Relaxed crystal structures

Mg2SiO4 (Pnma), relaxed in r2SCAN0:
{"group": "Pnma", "cell": {"a": 10.12, "b": 5.937, "c": 4.724}, "sites": [["Mg", "4a", 0, 0, 0], ["Mg", "4c", 0.2233, 0.25, 0.4913], ["Si", "4c", 0.4061, 0.25, 0.926], ["O", "4c", 0.0534, 0.25, 0.7217], ["O", "4c", 0.4085, 0.25, 0.2659], ["O", "8d", 0.1629, 0.5327, 0.2766]]}
